Relaxed crystal structures

Ac2O3 (P-3m1), relaxed in r2SCAN:
{"group": "P-3m1", "cell": {"a": 4.095, "c": 6.315}, "sites": [["Ac", "2d", "1/3", "2/3", 0.2454], ["O", "2d", "1/3", "2/3", 0.6444], ["O", "1a", 0, 0, 0]]}

AcAsO4 (P21/c), relaxed in r2SCAN:
{"group": "P2_1/n", "cell": {"a": 7.185, "b": 7.415, "c": 6.916, "beta": 104}, "sites": [["Ac", "4e", 0.2822, 0.1578, 0.1014], ["As", "4e", 0.3058, 0.1647, 0.6132], ["O", "4e", 0.2523, 0.0019, 0.4383], ["O", "4e", 0.3873, 0.3368, 0.4934], ["O", "4e", 0.4828, 0.112, 0.8156], ["O", "4e", 0.1245, 0.2172, 0.7176]]}

Ac4(AsO3)3(AsO4) (P1), relaxed in r2SCAN:
{"group": "P1", "cell": {"a": 6.842, "b": 7.272, "c": 6.886, "alpha": 88.39, "beta": 100.54, "gamma": 90.94}, "sites": [["Ac", "1a", 0.277, 0.151, 0.121], ["Ac", "1a", 0.2282, 0.6448, 0.394], ["Ac", "1a", 0.7439, 0.8455, 0.8994], ["Ac", "1a", 0.7923, 0.3539, 0.6554], ["As", "1a", 0.3076, 0.1517, 0.6283], ["As", "1a", 0.2504, 0.6782, 0.9051], ["As", "1a", 0.7387, 0.8335, 0.4017], ["As", "1a", 0.7608, 0.3271, 0.1501], ["O", "1a", 0.241, 0.9847, 0.4651], ["O", "1a", 0.3923, 0.3244, 0.4923], ["O", "1a", 0.4889, 0.1062, 0.8258], ["O", "1a", 0.1249, 0.2087, 0.7451], ["O", "1a", 0.2701, 0.4931, 0.0755], ["O", "1a", 0.7445, 0.0154, 0.5632], ["O", "1a", 0.7452, 0.5078, 0.9731], ["O", "1a", 0.1197, 0.8244, 0.0449], ["O", "1a", 0.612, 0.6742, 0.5426], ["O", "1a", 0.8917, 0.1695, 1.0295], ["O", "1a", 0.0532, 0.6233, 0.713], ["O", "1a", 0.546, 0.8891, 0.2021], ["O", "1a", 0.9514, 0.4022, 0.3403]]}

AcAsO3 (P21/m), relaxed in r2SCAN:
{"group": "P2_1/m", "cell": {"a": 4.56, "b": 5.418, "c": 6.789, "beta": 113.94}, "sites": [["Ac", "2e", 0.3688, 0.25, 0.7071], ["As", "2e", 0.0767, 0.25, 0.1517], ["O", "2e", 0.4454, 0.25, 0.1242], ["O", "4f", 0.1503, 0.0061, 0.3393]]}

Ac2(AsO3)(AsO4) (Pm), relaxed in r2SCAN:
{"group": "Pm", "cell": {"a": 4.558, "b": 5.478, "c": 6.879, "beta": 108.25}, "sites": [["Ac", "1a", 0, 0, 0], ["Ac", "1b", 0.2559, 0.5, 0.5705], ["As", "1a", 0.6445, 0, 0.471], ["As", "1b", 0.5496, 0.5, 0.09], ["O", "1a", 0.26, 0, 0.4385], ["O", "1a", 0.6587, 0, 0.2338], ["O", "1b", 0.9533, 0.5, 0.1308], ["O", "2c", 0.4277, 0.2642, 0.9017], ["O", "2c", 0.7946, 0.248, 0.6148]]}

Ac2TeO6 (P321), relaxed in r2SCAN:
{"group": "P321", "cell": {"a": 9.474, "c": 5.447}, "sites": [["Ac", "3e", 0.3909, 0, 0], ["Ac", "3f", 0.7176, 0, 0.5], ["Te", "1a", 0, 0, 0], ["Te", "2d", "1/3", "2/3", 0.4043], ["O", "6g", 0.1243, 0.9399, 0.7892], ["O", "6g", 0.5002, 0.6632, 0.593], ["O", "6g", 0.1756, 0.6832, 0.1852]]}

Lu2TeO6 (P321), relaxed in r2SCAN:
{"group": "P321", "cell": {"a": 8.975, "c": 5.062}, "sites": [["Lu", "3e", 0.3782, 0, 0], ["Lu", "3f", 0.7147, 0, 0.5], ["Te", "1a", 0, 0, 0], ["Te", "2d", "1/3", "2/3", 0.4986], ["O", "6g", 0.1211, 0.9185, 0.7868], ["O", "6g", 0.4133, 0.5441, 0.7147], ["O", "6g", 0.2371, 0.7747, 0.2814]]}

Ac8(AsO3)7(AsO4) (P1), relaxed in r2SCAN:
{"group": "P1", "cell": {"a": 6.765, "b": 10.081, "c": 9.91, "alpha": 93, "beta": 96.52, "gamma": 97.4}, "sites": [["Ac", "1a", 0.276, 0.137, 0.987], ["Ac", "1a", 0.273, 0.6385, 0.4857], ["Ac", "1a", 0.2263, 0.5195, 0.8655], ["Ac", "1a", 0.221, 0.014, 0.3706], ["Ac", "1a", 0.7236, 0.8686, 0.0164], ["Ac", "1a", 0.7416, 0.3699, 0.5209], ["Ac", "1a", 0.7898, 0.5016, 0.1451], ["Ac", "1a", 0.7675, 0.9965, 0.6425], ["As", "1a", 0.3053, 0.3895, 0.2353], ["As", "1a", 0.2508, 0.8961, 0.726], ["As", "1a", 0.2436, 0.7875, 0.1077], ["As", "1a", 0.2498, 0.2841, 0.6106], ["As", "1a", 0.7427, 0.6138, 0.7801], ["As", "1a", 0.7373, 0.1135, 0.2796], ["As", "1a", 0.759, 0.2306, 0.9026], ["As", "1a", 0.7495, 0.7351, 0.4036], ["O", "1a", 0.2393, 0.2232, 0.2381], ["O", "1a", 0.39, 0.4065, 0.0806], ["O", "1a", 0.4883, 0.4656, 0.3551], ["O", "1a", 0.1196, 0.4757, 0.266], ["O", "1a", 0.2345, 0.7226, 0.7332], ["O", "1a", 0.2708, 0.2767, 0.7874], ["O", "1a", 0.2592, 0.78, 0.2846], ["O", "1a", 0.76, 0.7881, 0.7711], ["O", "1a", 0.7424, 0.2857, 0.2685], ["O", "1a", 0.7395, 0.7383, 0.2259], ["O", "1a", 0.7364, 0.2378, 0.7255], ["O", "1a", 0.3824, 0.9062, 0.5792], ["O", "1a", 0.1175, 0.4285, 0.6058], ["O", "1a", 0.1094, 0.9305, 0.1004], ["O", "1a", 0.6098, 0.607, 0.9277], ["O", "1a", 0.6081, 0.1042, 0.4284], ["O", "1a", 0.8849, 0.5969, 0.4253], ["O", "1a", 0.891, 0.0863, 0.9083], ["O", "1a", 0.4494, 0.9637, 0.8529], ["O", "1a", 0.049, 0.6618, 0.0378], ["O", "1a", 0.0517, 0.1576, 0.548], ["O", "1a", 0.5485, 0.5452, 0.6525], ["O", "1a", 0.5424, 0.0431, 0.1524], ["O", "1a", 0.9528, 0.36, 0.9637], ["O", "1a", 0.9387, 0.8685, 0.4645]]}

Ac8(AsO3)7(AsO4) (P1), relaxed in LDA:
{"group": "P1", "cell": {"a": 6.603, "b": 9.93, "c": 9.739, "alpha": 93.11, "beta": 96.22, "gamma": 97.11}, "sites": [["Ac", "1a", 0.276, 0.137, 0.987], ["Ac", "1a", 0.2745, 0.6391, 0.4865], ["Ac", "1a", 0.2302, 0.5167, 0.8632], ["Ac", "1a", 0.2248, 0.0112, 0.3677], ["Ac", "1a", 0.7276, 0.8652, 0.0143], ["Ac", "1a", 0.7466, 0.3662, 0.5186], ["Ac", "1a", 0.7891, 0.5019, 0.1458], ["Ac", "1a", 0.7676, 0.9964, 0.6439], ["As", "1a", 0.3078, 0.389, 0.2351], ["As", "1a", 0.2488, 0.8971, 0.7255], ["As", "1a", 0.2496, 0.7856, 0.1038], ["As", "1a", 0.2562, 0.2827, 0.6066], ["As", "1a", 0.7492, 0.6094, 0.7786], ["As", "1a", 0.7414, 0.1093, 0.2779], ["As", "1a", 0.7566, 0.2295, 0.9048], ["As", "1a", 0.7483, 0.7348, 0.4065], ["O", "1a", 0.2404, 0.2209, 0.2391], ["O", "1a", 0.3927, 0.4039, 0.0768], ["O", "1a", 0.4968, 0.4693, 0.3531], ["O", "1a", 0.1185, 0.4762, 0.2697], ["O", "1a", 0.2331, 0.7216, 0.7347], ["O", "1a", 0.2758, 0.2732, 0.7858], ["O", "1a", 0.2659, 0.7766, 0.2832], ["O", "1a", 0.7651, 0.7858, 0.7675], ["O", "1a", 0.7417, 0.2831, 0.2639], ["O", "1a", 0.7401, 0.7395, 0.2261], ["O", "1a", 0.7348, 0.2383, 0.7251], ["O", "1a", 0.3852, 0.9042, 0.5766], ["O", "1a", 0.1206, 0.4293, 0.6051], ["O", "1a", 0.1107, 0.9304, 0.0995], ["O", "1a", 0.6121, 0.6056, 0.9287], ["O", "1a", 0.6096, 0.1028, 0.4298], ["O", "1a", 0.8866, 0.5944, 0.4269], ["O", "1a", 0.8925, 0.0829, 0.9078], ["O", "1a", 0.4554, 0.9655, 0.8519], ["O", "1a", 0.0472, 0.6601, 0.0337], ["O", "1a", 0.0495, 0.1575, 0.5429], ["O", "1a", 0.5471, 0.5394, 0.6517], ["O", "1a", 0.5389, 0.0362, 0.1519], ["O", "1a", 0.9575, 0.3589, 0.9661], ["O", "1a", 0.9455, 0.8677, 0.4679]]}

Ac8(AsO3)7(AsO4) (Pm), relaxed in r2SCAN:
{"group": "Pm", "cell": {"a": 4.562, "b": 5.43, "c": 25.227, "beta": 93.89}, "sites": [["Ac", "1b", 0.492, 0.5, 0.0727], ["Ac", "1a", -0.0013, 0, 0.1835], ["Ac", "1b", 0.965, 0.5, 0.3252], ["Ac", "1a", 0.4905, 0, 0.4275], ["Ac", "1b", 0.4537, 0.5, 0.5718], ["Ac", "1a", 0.9786, 0, 0.6738], ["Ac", "1b", 0.9415, 0.5, 0.8182], ["Ac", "1a", 0.4633, 0, 0.9201], ["As", "1a", 0.0459, 0, 0.0515], ["As", "1b", 0.486, 0.5, 0.2133], ["As", "1a", 0.4818, 0, 0.2898], ["As", "1b", 0.9722, 0.5, 0.4612], ["As", "1a", 0.9704, 0, 0.5359], ["As", "1b", 0.4591, 0.5, 0.7076], ["As", "1a", 0.4592, 0, 0.7829], ["As", "1b", 0.9578, 0.5, 0.9547], ["O", "1a", 0.8914, 0, 0.9912], ["O", "1a", 0.4141, 0, 0.0478], ["O", "2c", 0.9753, 0.2503, 0.0894], ["O", "1b", 0.103, 0.5, 0.221], ["O", "2c", 0.5075, 0.2563, 0.1672], ["O", "1a", 0.8652, 0, 0.2825], ["O", "2c", 0.4604, 0.2439, 0.3355], ["O", "1b", 0.5897, 0.5, 0.4673], ["O", "2c", 0.9953, 0.2564, 0.4146], ["O", "1a", 0.3528, 0, 0.5284], ["O", "2c", 0.949, 0.2438, 0.5818], ["O", "1b", 0.0762, 0.5, 0.713], ["O", "2c", 0.4842, 0.2563, 0.6612], ["O", "1a", 0.8403, 0, 0.7747], ["O", "2c", 0.4389, 0.2424, 0.8292], ["O", "1b", 0.5792, 0.5, 0.967], ["O", "2c", 0.9701, 0.2637, 0.9059]]}

Ac8(AsO3)7(AsO4) (Pm), relaxed in r2SCAN:
{"group": "Pm", "cell": {"a": 6.835, "b": 10.866, "c": 9.006, "beta": 111.1}, "sites": [["Ac", "1a", 0, 0, 0], ["Ac", "1a", 0.4578, 0, 0.4972], ["Ac", "1b", 0.4584, 0.5, 0.4846], ["Ac", "1b", 0.9607, 0.5, 0.992], ["Ac", "2c", 0.4132, 0.2567, 0.8483], ["Ac", "2c", 0.91, 0.2517, 0.361], ["As", "1a", 0.0455, 0, 0.6316], ["As", "1a", 0.5631, 0, 0.0889], ["As", "1b", 0.0483, 0.5, 0.6335], ["As", "1b", 0.5482, 0.5, 0.1321], ["As", "2c", 0.3174, 0.2489, 0.2176], ["As", "2c", 0.8253, 0.2482, 0.7142], ["O", "1a", 0.3564, 0, 0.9135], ["O", "1a", 0.4458, 0, 0.2194], ["O", "1a", 0.8347, 0, 0.4491], ["O", "1b", 0.3365, 0.5, 0.9473], ["O", "1b", 0.8355, 0.5, 0.4505], ["O", "2c", 0.0432, 0.246, 0.8954], ["O", "2c", 0.1538, 0.1358, 0.256], ["O", "2c", 0.1699, 0.3749, 0.2478], ["O", "2c", 0.1949, 0.1232, 0.5973], ["O", "2c", 0.199, 0.3791, 0.5959], ["O", "2c", 0.5293, 0.2552, 0.4014], ["O", "2c", 0.6764, 0.1287, 0.7531], ["O", "2c", 0.6785, 0.3721, 0.7509], ["O", "2c", 0.6979, 0.3781, 0.0967], ["O", "2c", 0.7121, 0.1244, 0.0915]]}
